Relaxed structures: Pm-3m ErMg(100) on Pm-3m LaCd(100)

10 cells of ErMg(100) on 9 of LaCd(100), with [03-1] along [010]; the film is strained by −1.2% and −1.2% in the plane and +1.6% along its normal. The learned potential PET-MAD placed the film on the substrate, for up to three pairs of terminations. DFT then relaxed up to 6 Å on each side of the interface, with the rest of the substrate held and the rest of the film rigid, and the same atoms of each slab alone.

The interface (27 Cd, 40 Er, 27 La and 40 Mg atoms), relaxed in r2SCAN+rVV10:
134
Lattice="11.7158 0 0 0 11.7158 0 0 0 38.4" pbc="T T F"
La 0.001 3.9 6.615
La 3.906 3.9 6.615
La 7.811 3.9 6.615
La 0.001 7.806 6.615
La 3.906 7.806 6.615
La 7.811 7.806 6.615
La 0.001 11.711 6.615
La 3.906 11.711 6.615
La 7.811 11.711 6.615
Cd 1.954 1.95 8.366
Cd 5.86 1.95 8.366
Cd 9.765 1.95 8.366
Cd 1.954 5.855 8.366
Cd 5.86 5.855 8.366
Cd 9.765 5.855 8.366
Cd 1.954 9.76 8.366
Cd 5.86 9.76 8.366
Cd 9.765 9.76 8.366
La -0.001 0.002 10.385
La 3.904 0.002 10.385
La 7.809 0.002 10.385
La -0.001 3.907 10.385
La 3.904 3.907 10.385
La 7.809 3.907 10.385
La -0.001 7.812 10.385
La 3.904 7.812 10.385
La 7.809 7.812 10.385
Cd 1.98 1.962 12.117
Cd 9.8 5.763 12.239
Cd 1.88 5.859 12.226
Cd 5.935 5.881 12.157
Cd 9.686 9.748 12.208
Cd 1.948 9.679 12.251
Cd 5.843 10.147 12.504
Cd 6.176 1.837 12.618
Cd 9.445 1.989 12.576
La 7.697 7.929 13.943
La 11.599 11.531 13.913
La 4.059 4.149 14.013
La 3.87 7.863 14.143
La 3.585 0.191 14.241
La 0.299 3.517 14.293
La 11.627 7.501 14.274
La 7.936 4.413 14.578
La 8.06 11.391 14.94
Cd 6.079 2.141 15.639
Cd 1.611 9.537 16.206
Cd 2.267 5.711 16.35
Cd 5.059 10.098 16.359
Cd 5.993 6.918 16.509
Cd 3.249 2.342 16.647
Cd 10.559 5.015 16.622
Cd 9.415 7.981 16.635
Cd 0.337 1.117 16.717
Er 9.271 2.24 17.599
Er 10.67 10.421 17.937
Er 4.851 4.517 17.973
Er 3.593 8.05 18.113
Er 5.941 0.902 18.247
Er 0.256 7.114 18.212
Er 2.582 11.532 18.245
Er 1.134 3.594 18.261
Er 8.183 5.729 18.251
Er 7.197 9.276 18.258
Mg 0.023 1.068 19.932
Mg 3.579 2.308 20.009
Mg 10.529 4.601 20.027
Mg 9.534 8.09 20.044
Mg 8.425 11.692 20
Mg 7.166 3.332 20.062
Mg 2.541 5.744 20.076
Mg 5.874 6.914 20.07
Mg 1.297 9.33 20.128
Mg 4.787 10.319 20.151
Er 5.948 1.032 21.923
Er 0.115 6.889 21.939
Er 7.166 9.271 21.941
Er 10.659 10.428 21.943
Er 9.488 2.257 21.958
Er 1.251 3.414 21.956
Er 4.816 4.55 21.953
Er 8.273 5.775 21.968
Er 3.598 8.086 22.001
Er 2.443 11.665 21.957
Mg 0.103 1.066 23.829
Mg 3.618 2.237 23.829
Mg 7.133 3.409 23.829
Mg 10.647 4.58 23.829
Mg 2.446 5.752 23.829
Mg 5.961 6.924 23.829
Mg 9.476 8.095 23.829
Mg 1.275 9.267 23.829
Mg 4.789 10.438 23.829
Mg 8.304 11.61 23.829
Er 5.961 1.066 25.733
Er 9.476 2.237 25.733
Er 1.275 3.409 25.733
Er 4.789 4.58 25.733
Er 8.304 5.752 25.733
Er 0.103 6.924 25.733
Er 3.618 8.095 25.733
Er 7.133 9.267 25.733
Er 10.647 10.438 25.733
Er 2.446 11.61 25.733
Mg 0.105 1.065 27.668
Mg 3.62 2.237 27.668
Mg 7.135 3.409 27.668
Mg 10.649 4.58 27.668
Mg 2.448 5.752 27.668
Mg 5.963 6.923 27.668
Mg 9.478 8.095 27.668
Mg 1.277 9.266 27.668
Mg 4.791 10.438 27.668
Mg 8.306 11.61 27.668
Er 5.96 1.065 29.638
Er 9.475 2.236 29.638
Er 1.274 3.408 29.638
Er 4.789 4.579 29.638
Er 8.303 5.751 29.638
Er 0.102 6.922 29.638
Er 3.617 8.094 29.638
Er 7.132 9.265 29.638
Er 10.647 10.437 29.638
Er 2.446 11.609 29.638
Mg 0.104 1.065 31.654
Mg 3.619 2.236 31.654
Mg 7.134 3.408 31.654
Mg 10.648 4.58 31.654
Mg 2.447 5.751 31.654
Mg 5.962 6.923 31.654
Mg 9.477 8.094 31.654
Mg 1.276 9.266 31.654
Mg 4.79 10.438 31.654
Mg 8.305 11.609 31.654

The strained slab of Pm-3m ErMg(100) alone (40 Er and 40 Mg atoms), relaxed in r2SCAN+rVV10:
80
Lattice="11.7158 0 0 0 11.7158 0 0 0 26.88" pbc="T T F"
Er 5.946 1.064 6.835
Er 9.46 2.236 6.835
Er 1.259 3.408 6.835
Er 4.774 4.579 6.835
Er 8.289 5.751 6.835
Er 0.088 6.922 6.835
Er 3.603 8.094 6.835
Er 7.117 9.265 6.835
Er 10.632 10.437 6.835
Er 2.431 11.609 6.835
Mg 0.088 1.064 8.652
Mg 3.603 2.236 8.652
Mg 7.117 3.407 8.652
Mg 10.632 4.579 8.652
Mg 2.431 5.751 8.652
Mg 5.946 6.922 8.652
Mg 9.46 8.094 8.652
Mg 1.259 9.265 8.652
Mg 4.774 10.437 8.652
Mg 8.289 11.608 8.652
Er 5.946 1.064 10.53
Er 9.46 2.236 10.53
Er 1.26 3.407 10.53
Er 4.774 4.579 10.53
Er 8.289 5.751 10.53
Er 0.088 6.922 10.53
Er 3.603 8.094 10.53
Er 7.117 9.265 10.53
Er 10.632 10.437 10.53
Er 2.431 11.608 10.53
Mg 0.088 1.064 12.438
Mg 3.603 2.236 12.438
Mg 7.117 3.407 12.438
Mg 10.632 4.579 12.438
Mg 2.431 5.75 12.438
Mg 5.946 6.922 12.438
Mg 9.46 8.094 12.438
Mg 1.26 9.265 12.438
Mg 4.774 10.437 12.438
Mg 8.289 11.608 12.438
Er 5.946 1.064 14.341
Er 9.46 2.236 14.341
Er 1.26 3.407 14.341
Er 4.774 4.579 14.341
Er 8.289 5.75 14.341
Er 0.088 6.922 14.341
Er 3.603 8.094 14.341
Er 7.117 9.265 14.341
Er 10.632 10.437 14.341
Er 2.431 11.608 14.341
Mg 0.09 1.064 16.277
Mg 3.605 2.235 16.277
Mg 7.12 3.407 16.277
Mg 10.634 4.579 16.277
Mg 2.433 5.75 16.277
Mg 5.948 6.922 16.277
Mg 9.463 8.093 16.277
Mg 1.262 9.265 16.277
Mg 4.776 10.436 16.277
Mg 8.291 11.608 16.277
Er 5.945 1.063 18.247
Er 9.46 2.235 18.247
Er 1.259 3.406 18.247
Er 4.774 4.578 18.247
Er 8.288 5.749 18.247
Er 0.087 6.921 18.247
Er 3.602 8.092 18.247
Er 7.117 9.264 18.247
Er 10.632 10.436 18.247
Er 2.431 11.607 18.247
Mg 0.089 1.063 20.262
Mg 3.604 2.235 20.262
Mg 7.119 3.407 20.262
Mg 10.633 4.578 20.262
Mg 2.432 5.75 20.262
Mg 5.947 6.921 20.262
Mg 9.462 8.093 20.262
Mg 1.261 9.264 20.262
Mg 4.775 10.436 20.262
Mg 8.29 11.608 20.262

The interface (27 Cd, 40 Er, 27 La and 40 Mg atoms), relaxed in r2SCAN+rVV10:
134
Lattice="11.7158 0 0 0 11.7158 0 0 0 40.32" pbc="T T F"
Cd 1.957 1.944 7.151
Cd 5.863 1.944 7.151
Cd 9.768 1.944 7.151
Cd 1.957 5.85 7.151
Cd 5.863 5.85 7.151
Cd 9.768 5.85 7.151
Cd 1.957 9.755 7.151
Cd 5.863 9.755 7.151
Cd 9.768 9.755 7.151
La 0.003 3.897 8.97
La 3.908 3.897 8.97
La 7.813 3.897 8.97
La 0.003 7.803 8.97
La 3.908 7.803 8.97
La 7.813 7.803 8.97
La 0.003 11.708 8.97
La 3.908 11.708 8.97
La 7.813 11.708 8.97
Cd 1.96 1.954 10.929
Cd 5.865 1.954 10.929
Cd 9.77 1.954 10.929
Cd 1.96 5.86 10.929
Cd 5.865 5.86 10.929
Cd 9.77 5.86 10.929
Cd 1.96 9.765 10.929
Cd 5.865 9.765 10.929
Cd 9.77 9.765 10.929
La 3.729 0.099 12.8
La 11.623 3.732 12.801
La 0.102 7.992 12.796
La 7.992 11.616 12.798
La 3.936 3.848 12.934
La 7.869 3.932 12.936
La 3.86 7.785 12.929
La 7.787 7.86 12.933
La 11.71 0.003 13.064
Cd 6.016 1.665 14.459
Cd 1.68 5.712 14.455
Cd 10.053 6.018 14.46
Cd 5.706 10.045 14.458
Cd 5.852 5.852 14.843
Cd 9.389 1.711 15.099
Cd 1.71 2.309 15.092
Cd 9.998 9.396 15.094
Cd 2.297 9.994 15.083
La 3.922 0.748 16.819
La 10.949 3.927 16.821
La 0.744 7.778 16.825
La 7.778 10.953 16.825
La 11.705 11.713 16.819
La 4.63 8.404 16.943
La 7.051 3.296 16.96
La 3.29 4.64 16.956
La 8.401 7.061 16.95
Er 9.396 1.326 19.242
Er 1.316 2.299 19.246
Er 10.367 9.405 19.24
Er 2.29 10.377 19.244
Er 11.697 5.851 19.623
Er 5.842 11.71 19.622
Er 4.76 3.35 19.728
Er 8.339 4.773 19.726
Er 3.339 6.932 19.724
Er 6.917 8.35 19.721
Mg 11.697 11.708 21.253
Mg 3.382 1.023 21.386
Mg 7.169 2.31 21.436
Mg 10.665 3.393 21.385
Mg 2.297 4.524 21.438
Mg 9.379 7.182 21.436
Mg 1.011 8.309 21.383
Mg 4.511 9.393 21.438
Mg 8.297 10.676 21.382
Mg 5.838 5.851 21.511
Er 4.684 3.438 23.273
Er 8.251 4.697 23.273
Er 11.696 5.851 23.281
Er 3.425 7.006 23.273
Er 6.993 8.264 23.272
Er 5.839 11.709 23.282
Er 9.404 1.172 23.365
Er 1.16 2.285 23.364
Er 10.516 9.417 23.366
Er 2.272 10.529 23.365
Mg 3.495 1.165 25.195
Mg 7.01 2.336 25.195
Mg 10.525 3.508 25.195
Mg 2.324 4.679 25.195
Mg 5.838 5.851 25.195
Mg 9.353 7.023 25.195
Mg 1.152 8.194 25.195
Mg 4.667 9.366 25.195
Mg 8.181 10.537 25.195
Mg 11.696 11.709 25.195
Er 9.353 1.165 27.099
Er 1.152 2.336 27.099
Er 4.667 3.508 27.099
Er 8.181 4.679 27.099
Er 11.696 5.851 27.099
Er 3.495 7.023 27.099
Er 7.01 8.194 27.099
Er 10.525 9.366 27.099
Er 2.324 10.537 27.099
Er 5.838 11.709 27.099
Mg 3.497 1.164 29.034
Mg 7.012 2.336 29.034
Mg 10.527 3.507 29.034
Mg 2.326 4.679 29.034
Mg 5.84 5.851 29.034
Mg 9.355 7.022 29.034
Mg 1.154 8.194 29.034
Mg 4.669 9.365 29.034
Mg 8.184 10.537 29.034
Mg 11.698 11.709 29.034
Er 9.353 1.163 31.004
Er 1.152 2.335 31.004
Er 4.666 3.507 31.004
Er 8.181 4.678 31.004
Er 11.696 5.85 31.004
Er 3.495 7.021 31.004
Er 7.01 8.193 31.004
Er 10.524 9.364 31.004
Er 2.323 10.536 31.004
Er 5.838 11.708 31.004
Mg 3.496 1.164 33.02
Mg 7.011 2.336 33.02
Mg 10.526 3.507 33.02
Mg 2.325 4.679 33.02
Mg 5.84 5.85 33.02
Mg 9.354 7.022 33.02
Mg 1.153 8.193 33.02
Mg 4.668 9.365 33.02
Mg 8.183 10.537 33.02
Mg 11.697 11.708 33.02

The interface (27 Cd, 40 Er, 27 La and 40 Mg atoms), relaxed in r2SCAN+rVV10:
134
Lattice="11.7158 0 0 0 11.7158 0 0 0 38.4" pbc="T T F"
La 0.001 3.9 6.823
La 3.906 3.9 6.823
La 7.811 3.9 6.823
La 0.001 7.806 6.823
La 3.906 7.806 6.823
La 7.811 7.806 6.823
La 0.001 11.711 6.823
La 3.906 11.711 6.823
La 7.811 11.711 6.823
Cd 1.954 1.95 8.574
Cd 5.86 1.95 8.574
Cd 9.765 1.95 8.574
Cd 1.954 5.855 8.574
Cd 5.86 5.855 8.574
Cd 9.765 5.855 8.574
Cd 1.954 9.76 8.574
Cd 5.86 9.76 8.574
Cd 9.765 9.76 8.574
La -0.001 0.002 10.593
La 3.904 0.002 10.593
La 7.809 0.002 10.593
La -0.001 3.907 10.593
La 3.904 3.907 10.593
La 7.809 3.907 10.593
La -0.001 7.812 10.593
La 3.904 7.812 10.593
La 7.809 7.812 10.593
Cd 1.966 1.963 12.363
Cd 5.876 1.958 12.446
Cd 9.739 1.963 12.372
Cd 5.857 5.849 12.366
Cd 5.854 9.79 12.372
Cd 1.633 6.055 12.71
Cd 9.958 6.159 12.715
Cd 1.764 9.466 12.693
Cd 10.043 9.578 12.697
La 0.198 0.09 14.344
La 3.727 3.831 14.313
La 3.991 11.547 14.325
La 8.017 0.113 14.364
La 11.534 3.8 14.372
La 7.714 4.123 14.355
La 3.976 7.625 14.364
La 7.691 8.01 14.353
La 11.701 7.848 15.374
Cd 5.841 1.98 16.217
Cd 2.32 1.599 16.454
Cd 9.389 2.401 16.505
Cd 5.424 5.522 16.493
Cd 6.23 10.173 16.468
Cd 1.625 4.673 16.772
Cd 8.479 6.269 16.823
Cd 3.225 9.452 16.794
Cd 10.155 11.131 16.839
Mg 10.673 5.066 17.861
Mg 2.759 6.84 17.925
Mg 8.883 8.954 17.851
Mg 1.073 10.663 17.909
Mg 0.015 2.014 18.027
Mg 5.837 7.862 18.025
Mg 4.527 0.049 18.058
Mg 7.798 0.685 18.062
Mg 3.885 3.308 18.056
Mg 7.152 3.96 18.061
Er 11.694 7.884 19.738
Er 1.278 4.4 19.966
Er 8.233 6.595 19.968
Er 3.472 9.172 19.986
Er 10.417 11.354 19.986
Er 2.325 0.931 20.117
Er 9.385 3.105 20.085
Er 4.758 5.541 20.094
Er 6.932 10.199 20.108
Er 5.844 2.012 20.26
Mg 10.594 5.552 21.837
Mg 2.313 6.766 21.832
Mg 9.38 8.989 21.845
Mg 1.101 10.2 21.841
Mg 11.706 2.024 21.893
Mg 7.059 4.37 21.947
Mg 5.848 7.87 21.893
Mg 8.198 0.816 21.954
Mg 3.495 3.23 21.957
Mg 4.644 11.384 21.964
Er 2.333 0.848 23.75
Er 5.848 2.02 23.75
Er 9.363 3.191 23.75
Er 1.162 4.363 23.75
Er 4.676 5.534 23.75
Er 8.191 6.706 23.75
Er 11.706 7.878 23.75
Er 3.505 9.049 23.75
Er 7.02 10.221 23.75
Er 10.534 11.392 23.75
Mg 8.191 0.848 25.654
Mg 11.706 2.02 25.654
Mg 3.505 3.191 25.654
Mg 7.02 4.363 25.654
Mg 10.534 5.534 25.654
Mg 2.333 6.706 25.654
Mg 5.848 7.878 25.654
Mg 9.363 9.049 25.654
Mg 1.162 10.221 25.654
Mg 4.676 11.392 25.654
Er 2.328 0.848 27.612
Er 5.843 2.019 27.612
Er 9.358 3.191 27.612
Er 1.157 4.363 27.612
Er 4.671 5.534 27.612
Er 8.186 6.706 27.612
Er 11.701 7.877 27.612
Er 3.5 9.049 27.612
Er 7.015 10.22 27.612
Er 10.529 11.392 27.612
Mg 8.192 0.85 29.568
Mg 11.706 2.022 29.568
Mg 3.505 3.193 29.568
Mg 7.02 4.365 29.568
Mg 10.535 5.537 29.568
Mg 2.334 6.708 29.568
Mg 5.848 7.88 29.568
Mg 9.363 9.051 29.568
Mg 1.162 10.223 29.568
Mg 4.677 11.394 29.568
Er 2.332 0.848 31.471
Er 5.847 2.019 31.471
Er 9.361 3.191 31.471
Er 1.16 4.362 31.471
Er 4.675 5.534 31.471
Er 8.19 6.705 31.471
Er 11.705 7.877 31.471
Er 3.503 9.049 31.471
Er 7.018 10.22 31.471
Er 10.533 11.392 31.471

The strained slab of Pm-3m ErMg(100) alone (40 Er and 40 Mg atoms), relaxed in r2SCAN+rVV10:
80
Lattice="11.7158 0 0 0 11.7158 0 0 0 26.88" pbc="T T F"
Mg 8.187 0.862 6.703
Mg 11.705 2.034 6.703
Mg 3.502 3.205 6.705
Mg 7.016 4.377 6.704
Mg 10.531 5.549 6.703
Mg 2.332 6.72 6.704
Mg 5.844 7.891 6.704
Mg 9.359 9.063 6.703
Mg 1.16 10.236 6.703
Mg 4.673 11.407 6.704
Er 2.33 0.863 8.741
Er 5.845 2.034 8.741
Er 9.36 3.206 8.74
Er 1.158 4.378 8.741
Er 4.673 5.549 8.741
Er 8.188 6.72 8.74
Er 11.703 7.892 8.74
Er 3.502 9.064 8.741
Er 7.017 10.235 8.74
Er 10.531 11.407 8.739
Mg 8.188 0.863 10.65
Mg 11.703 2.034 10.65
Mg 7.017 4.377 10.65
Mg 10.531 5.549 10.65
Mg 9.36 9.064 10.65
Mg 1.158 10.235 10.65
Mg 3.502 3.206 10.65
Mg 2.33 6.721 10.65
Mg 5.845 7.892 10.65
Mg 4.673 11.407 10.65
Er 2.33 0.863 12.545
Er 5.845 2.034 12.545
Er 9.36 3.206 12.545
Er 1.158 4.377 12.545
Er 4.673 5.549 12.545
Er 8.188 6.721 12.545
Er 11.703 7.892 12.545
Er 3.502 9.064 12.545
Er 7.016 10.235 12.545
Er 10.531 11.407 12.545
Mg 8.188 0.863 14.449
Mg 11.703 2.034 14.449
Mg 3.502 3.206 14.449
Mg 7.016 4.377 14.449
Mg 10.531 5.549 14.449
Mg 2.33 6.721 14.449
Mg 5.845 7.892 14.449
Mg 9.36 9.064 14.449
Mg 1.158 10.235 14.449
Mg 4.673 11.407 14.449
Er 2.325 0.862 16.407
Er 5.84 2.034 16.407
Er 9.354 3.206 16.407
Er 1.153 4.377 16.407
Er 4.668 5.549 16.407
Er 8.183 6.72 16.407
Er 11.698 7.892 16.407
Er 3.497 9.063 16.407
Er 7.011 10.235 16.407
Er 10.526 11.407 16.407
Mg 8.188 0.865 18.363
Mg 11.703 2.036 18.363
Mg 3.502 3.208 18.363
Mg 7.017 4.38 18.363
Mg 10.532 5.551 18.363
Mg 2.33 6.723 18.363
Mg 5.845 7.894 18.363
Mg 9.36 9.066 18.363
Mg 1.159 10.237 18.363
Mg 4.674 11.409 18.363
Er 2.329 0.862 20.266
Er 5.843 2.034 20.266
Er 9.358 3.205 20.266
Er 1.157 4.377 20.266
Er 4.672 5.548 20.266
Er 8.187 6.72 20.266
Er 11.701 7.892 20.266
Er 3.5 9.063 20.266
Er 7.015 10.235 20.266
Er 10.53 11.406 20.266
